Relaxed structures: Fm-3m Co(111) on Fm-3m CaTe(100)

14 cells of Co(111) on 4 of CaTe(100), with [1-21] along [011]; the film is strained by +4.8% and +3.8% in the plane and −4.7% along its normal. The learned potential PET-MAD placed the film on the substrate, for up to three pairs of terminations. DFT then relaxed up to 6 Å on each side of the interface, with the rest of the substrate held and the rest of the film rigid, and the same atoms of each slab alone.

The interface (Ca24Co84Te24), relaxed in r2SCAN+rVV10:
132
Lattice="4.497 0 0 0 17.988 0 0 0 40.96" pbc="T T F"
Te 0.003 -0.001 6.535
Te 0.003 4.496 6.535
Te 0.003 8.993 6.535
Te 0.003 13.49 6.535
Ca 2.253 2.248 6.7
Ca 2.253 6.745 6.7
Ca 2.253 11.242 6.7
Ca 2.253 15.739 6.7
Ca 0.007 0.003 9.741
Ca 0.007 4.5 9.741
Ca 0.007 8.997 9.741
Ca 0.007 13.494 9.741
Te 2.251 2.25 9.793
Te 2.251 6.747 9.793
Te 2.251 11.244 9.793
Te 2.251 15.741 9.793
Te 0 0 12.946
Ca 2.248 2.248 12.946
Te 0 4.497 12.946
Ca 2.248 6.745 12.946
Te 0 8.994 12.946
Ca 2.248 11.242 12.946
Te 0 13.491 12.946
Ca 2.248 15.739 12.946
Ca 0 0 16.126
Te 2.248 2.248 16.126
Ca 0 4.497 16.126
Te 2.248 6.745 16.126
Ca 0 8.994 16.126
Te 2.248 11.242 16.126
Ca 0 13.491 16.126
Te 2.248 15.739 16.126
Te 0.003 0.003 19.223
Te 0.003 4.496 19.225
Te 4.49 9.001 19.214
Te 4.49 13.486 19.215
Ca 2.256 2.25 19.267
Ca 2.247 6.749 19.258
Ca 2.236 11.244 19.259
Ca 2.246 15.738 19.258
Ca 0.037 4.526 22.299
Ca 4.436 9 22.279
Ca 4.431 13.489 22.281
Ca 0.032 17.96 22.296
Te 2.253 6.769 22.426
Te 2.244 15.72 22.425
Te 2.362 2.248 22.473
Te 2.124 11.243 22.474
Co 3.344 0.953 24.842
Co 1.072 2.234 24.814
Co 3.344 3.519 24.841
Co 3.36 6.055 24.821
Co 1.107 7.371 24.813
Co 1.165 9.964 24.84
Co 3.398 11.228 24.821
Co 1.165 12.495 24.839
Co 1.11 15.085 24.814
Co 3.362 16.4 24.82
Co 1.125 4.824 24.941
Co 3.387 8.637 24.894
Co 3.39 13.818 24.898
Co 1.128 17.63 24.936
Co 0.39 8.663 26.746
Co 0.355 11.228 26.746
Co 0.392 13.793 26.748
Co 0.337 0.965 26.753
Co 2.576 2.235 26.757
Co 0.335 3.502 26.755
Co 2.626 4.797 26.775
Co 0.335 6.111 26.76
Co 2.598 7.347 26.769
Co 2.626 9.956 26.762
Co 2.626 12.498 26.763
Co 2.6 15.11 26.77
Co 0.336 16.346 26.759
Co 2.626 17.66 26.774
Co 1.844 0.947 28.749
Co 1.844 3.522 28.75
Co 1.845 6.084 28.75
Co 1.858 8.661 28.749
Co 1.851 11.228 28.746
Co 1.859 13.796 28.749
Co 1.846 16.373 28.749
Co 4.09 2.233 28.753
Co 4.102 4.805 28.76
Co 4.099 7.386 28.752
Co 4.107 9.94 28.751
Co 4.107 12.517 28.752
Co 4.099 15.07 28.752
Co 4.102 17.652 28.759
Co 3.34 0.949 30.73
Co 1.091 2.234 30.73
Co 3.34 3.519 30.73
Co 1.091 4.804 30.73
Co 3.34 6.089 30.73
Co 1.091 7.373 30.73
Co 3.34 8.658 30.73
Co 1.091 9.943 30.73
Co 3.34 11.228 30.73
Co 1.091 12.513 30.73
Co 3.34 13.798 30.73
Co 1.091 15.083 30.73
Co 3.34 16.367 30.73
Co 1.091 17.652 30.73
Co 0.342 0.949 32.656
Co 2.591 2.234 32.656
Co 0.342 3.519 32.656
Co 2.591 4.804 32.656
Co 0.342 6.089 32.656
Co 2.591 7.373 32.656
Co 0.342 8.658 32.656
Co 2.591 9.943 32.656
Co 0.342 11.228 32.656
Co 2.591 12.513 32.656
Co 0.342 13.798 32.656
Co 2.591 15.083 32.656
Co 0.342 16.367 32.656
Co 2.591 17.652 32.656
Co 1.841 0.949 34.583
Co 4.09 2.234 34.583
Co 1.841 3.519 34.583
Co 4.09 4.804 34.583
Co 1.841 6.089 34.583
Co 4.09 7.373 34.583
Co 1.841 8.658 34.583
Co 4.09 9.943 34.583
Co 1.841 11.228 34.583
Co 4.09 12.513 34.583
Co 1.841 13.798 34.583
Co 4.09 15.083 34.583
Co 1.841 16.367 34.583
Co 4.09 17.652 34.583

The strained slab of Fm-3m Co(111) alone (Co84), relaxed in r2SCAN+rVV10:
84
Lattice="4.497 0 0 0 17.988 0 0 0 23.04" pbc="T T F"
Co 3.372 0.948 6.651
Co 1.124 2.233 6.651
Co 3.372 3.518 6.651
Co 1.124 4.803 6.651
Co 3.372 6.088 6.651
Co 1.124 7.372 6.651
Co 3.372 8.657 6.651
Co 1.124 9.942 6.651
Co 3.372 11.227 6.651
Co 1.124 12.512 6.651
Co 3.372 13.797 6.651
Co 1.124 15.082 6.651
Co 3.372 16.366 6.651
Co 1.124 17.651 6.651
Co 0.367 0.948 8.526
Co 2.615 2.233 8.526
Co 0.367 3.518 8.526
Co 2.615 4.803 8.526
Co 0.367 6.088 8.526
Co 2.615 7.373 8.526
Co 0.367 8.658 8.526
Co 2.615 9.942 8.526
Co 0.367 11.227 8.526
Co 2.615 12.512 8.526
Co 0.367 13.797 8.526
Co 2.615 15.082 8.526
Co 0.367 16.367 8.526
Co 2.615 17.651 8.526
Co 1.864 0.948 10.519
Co 4.113 2.233 10.519
Co 1.864 3.518 10.519
Co 4.113 4.803 10.519
Co 1.864 6.088 10.519
Co 4.113 7.373 10.519
Co 1.864 8.658 10.52
Co 4.113 9.942 10.519
Co 1.864 11.227 10.519
Co 4.113 12.512 10.519
Co 1.864 13.797 10.519
Co 4.113 15.082 10.519
Co 1.864 16.367 10.519
Co 4.113 17.651 10.519
Co 3.359 0.948 12.483
Co 1.111 2.233 12.483
Co 3.359 3.518 12.483
Co 1.111 4.803 12.483
Co 3.359 6.088 12.483
Co 1.111 7.373 12.483
Co 3.359 8.658 12.483
Co 1.111 9.942 12.483
Co 3.359 11.227 12.483
Co 1.111 12.512 12.483
Co 3.359 13.797 12.483
Co 1.111 15.082 12.483
Co 3.359 16.367 12.483
Co 1.111 17.651 12.483
Co 0.361 0.948 14.409
Co 2.61 2.233 14.409
Co 0.361 3.518 14.409
Co 2.61 4.803 14.409
Co 0.361 6.088 14.409
Co 2.61 7.373 14.409
Co 0.361 8.658 14.409
Co 2.61 9.942 14.409
Co 0.361 11.227 14.409
Co 2.61 12.512 14.409
Co 0.361 13.797 14.409
Co 2.61 15.082 14.409
Co 0.361 16.367 14.409
Co 2.61 17.651 14.409
Co 1.86 0.948 16.336
Co 4.109 2.233 16.336
Co 1.86 3.518 16.336
Co 4.109 4.803 16.336
Co 1.86 6.088 16.336
Co 4.109 7.373 16.336
Co 1.86 8.658 16.336
Co 4.109 9.942 16.336
Co 1.86 11.227 16.336
Co 4.109 12.512 16.336
Co 1.86 13.797 16.336
Co 4.109 15.082 16.336
Co 1.86 16.367 16.336
Co 4.109 17.651 16.336
